Relaxed structures: Zr(0001) on YF3(001) (β-YF3 structure)

The metal film is strained to fit the substrate, and the learned potential PET-MAD placed it. DFT then relaxed the substrate's upper half and the film's two nearest planes, with the rest of the film rigid.

The strained film alone (56 Zr atoms), relaxed in r2SCAN+rVV10:
56
Lattice="6.3644 0 0 0 20.5152 0 0 0 29.1598" pbc="T T F"
Zr 3.343 5.804 15.939
Zr 3.79 11.687 15.925
Zr 2.342 14.578 15.93
Zr 5.513 14.558 15.927
Zr 0.841 17.425 15.924
Zr 4.05 17.445 15.917
Zr 1.584 2.832 16.013
Zr 4.768 2.861 15.983
Zr 0.147 5.769 15.952
Zr 1.987 8.704 15.979
Zr 5.16 8.723 15.955
Zr 0.622 11.626 15.983
Zr 2.915 20.405 16.042
Zr 6.097 20.397 16.032
Zr 4.409 1.045 18.336
Zr 3.103 3.981 18.327
Zr 6.267 3.973 18.348
Zr 1.677 6.861 18.319
Zr 4.849 6.909 18.31
Zr 0.307 9.789 18.33
Zr 3.505 9.851 18.303
Zr 2.14 12.749 18.321
Zr 5.306 12.75 18.327
Zr 0.681 15.625 18.327
Zr 3.878 15.64 18.324
Zr 2.394 18.525 18.288
Zr 5.573 18.541 18.296
Zr 1.227 1.014 18.356
Zr 1.592 2.769 20.94
Zr 4.774 2.769 20.94
Zr 0.228 5.7 20.94
Zr 3.41 5.7 20.94
Zr 2.047 8.63 20.94
Zr 5.229 8.63 20.94
Zr 0.683 11.561 20.94
Zr 3.865 11.561 20.94
Zr 2.501 14.492 20.94
Zr 5.683 14.492 20.94
Zr 1.137 17.423 20.94
Zr 4.32 17.423 20.94
Zr 2.956 20.354 20.94
Zr 6.138 20.354 20.94
Zr 1.441 0.815 23.509
Zr 4.623 0.815 23.509
Zr 0.077 3.746 23.509
Zr 3.259 3.746 23.509
Zr 1.895 6.677 23.509
Zr 5.077 6.677 23.509
Zr 0.531 9.607 23.509
Zr 3.713 9.607 23.509
Zr 2.35 12.538 23.509
Zr 5.532 12.538 23.509
Zr 0.986 15.469 23.509
Zr 4.168 15.469 23.509
Zr 2.804 18.4 23.509
Zr 5.987 18.4 23.509

The substrate's slab alone (72 F and 24 Y atoms), relaxed in r2SCAN+rVV10:
96
Lattice="6.3644 0 0 0 20.5152 0 0 0 29.1598" pbc="T T F"
F 2.522 0.232 5.5
F 2.521 3.184 5.501
F 2.522 7.071 5.5
F 2.521 10.023 5.501
F 2.522 13.909 5.5
F 2.521 16.861 5.501
F 0.271 5.128 6.167
F 0.271 11.967 6.167
F 0.271 18.805 6.167
Y 3.981 1.709 6.3
Y 3.981 8.547 6.3
Y 3.981 15.386 6.3
Y 2.377 5.128 6.665
Y 2.377 11.966 6.665
Y 2.377 18.805 6.665
F 6.081 1.709 6.825
F 6.081 8.548 6.825
F 6.081 15.386 6.825
F 4.338 3.858 6.897
F 4.338 6.398 6.897
F 4.338 10.697 6.897
F 4.338 13.237 6.897
F 4.338 17.535 6.897
F 4.338 20.075 6.897
F 1.156 3.779 8.04
F 1.156 6.478 8.039
F 1.156 10.618 8.04
F 1.156 13.316 8.039
F 1.156 17.456 8.04
F 1.156 20.155 8.039
F 3.018 1.71 8.199
Y 5.627 5.129 8.245
F 3.018 8.548 8.199
Y 5.627 11.967 8.245
F 3.018 15.386 8.199
Y 5.627 18.805 8.245
Y 0.832 1.71 8.853
Y 0.832 8.548 8.853
Y 0.832 15.386 8.853
F 3.321 5.129 8.955
F 3.321 11.967 8.955
F 3.321 18.806 8.955
F 5.308 0.432 9.094
F 5.308 2.987 9.094
F 5.308 7.271 9.094
F 5.308 9.825 9.094
F 5.308 14.109 9.094
F 5.308 16.664 9.094
F 2.146 0.429 10.251
F 2.146 2.99 10.251
F 2.146 7.268 10.251
F 2.146 9.828 10.251
F 2.146 14.106 10.251
F 2.146 16.666 10.251
F 0.238 5.129 10.382
F 0.238 11.967 10.382
F 0.238 18.806 10.382
Y 3.988 1.71 10.508
Y 3.988 8.548 10.508
Y 3.988 15.386 10.508
F 6.201 1.709 11.141
Y 2.464 5.129 11.101
F 6.201 8.548 11.141
Y 2.464 11.967 11.101
F 6.201 15.386 11.141
Y 2.464 18.806 11.101
F 4.366 3.786 11.297
F 4.366 6.471 11.297
F 4.366 10.625 11.297
F 4.366 13.31 11.297
F 4.366 17.463 11.297
F 4.366 20.148 11.297
F 2.905 1.709 12.525
F 1.178 3.856 12.462
F 1.178 6.401 12.461
F 2.905 8.548 12.525
F 1.178 10.694 12.462
F 1.178 13.24 12.461
F 2.905 15.386 12.525
F 1.178 17.533 12.461
F 1.178 20.078 12.461
Y 5.582 5.128 12.679
Y 5.582 11.967 12.679
Y 5.582 18.805 12.679
Y 0.797 1.709 13.042
Y 0.797 8.548 13.042
Y 0.797 15.386 13.042
F 3.479 5.129 13.181
F 3.479 11.967 13.181
F 3.479 18.806 13.181
F 5.708 0.233 13.842
F 5.707 3.185 13.842
F 5.708 7.071 13.842
F 5.707 10.024 13.842
F 5.708 13.909 13.842
F 5.707 16.862 13.842

The strained film alone (56 Zr atoms), relaxed in r2SCAN+rVV10:
56
Lattice="6.3644 0 0 0 20.5152 0 0 0 29.1598" pbc="T T F"
Zr 0.511 0.224 16.278
Zr 3.693 0.224 16.278
Zr 2.329 3.154 16.278
Zr 5.511 3.154 16.278
Zr 0.965 6.085 16.278
Zr 4.148 6.085 16.278
Zr 2.784 9.016 16.278
Zr 5.966 9.016 16.278
Zr 1.42 11.947 16.278
Zr 4.602 11.947 16.278
Zr 0.056 14.877 16.278
Zr 3.238 14.877 16.278
Zr 1.875 17.808 16.278
Zr 5.057 17.808 16.278
Zr 2.037 1.328 18.645
Zr 5.219 1.328 18.645
Zr 0.673 4.259 18.645
Zr 3.855 4.259 18.645
Zr 2.491 7.19 18.645
Zr 5.674 7.19 18.645
Zr 1.128 10.12 18.645
Zr 4.31 10.12 18.645
Zr 2.946 13.051 18.645
Zr 6.128 13.051 18.645
Zr 1.582 15.982 18.645
Zr 4.764 15.982 18.645
Zr 0.218 18.913 18.645
Zr 3.401 18.913 18.645
Zr 0.593 0.163 21.265
Zr 3.775 0.163 21.265
Zr 2.412 3.094 21.265
Zr 5.594 3.094 21.265
Zr 1.048 6.025 21.265
Zr 4.23 6.025 21.265
Zr 2.866 8.956 21.265
Zr 6.048 8.956 21.265
Zr 1.502 11.886 21.265
Zr 4.684 11.886 21.265
Zr 0.139 14.817 21.265
Zr 3.321 14.817 21.265
Zr 1.957 17.748 21.265
Zr 5.139 17.748 21.265
Zr 2.26 1.14 23.835
Zr 5.442 1.14 23.835
Zr 0.896 4.071 23.835
Zr 4.078 4.071 23.835
Zr 2.715 7.002 23.835
Zr 5.897 7.002 23.835
Zr 1.351 9.933 23.835
Zr 4.533 9.933 23.835
Zr 3.169 12.863 23.835
Zr 6.351 12.863 23.835
Zr 1.805 15.794 23.835
Zr 4.988 15.794 23.835
Zr 0.442 18.725 23.835
Zr 3.624 18.725 23.835
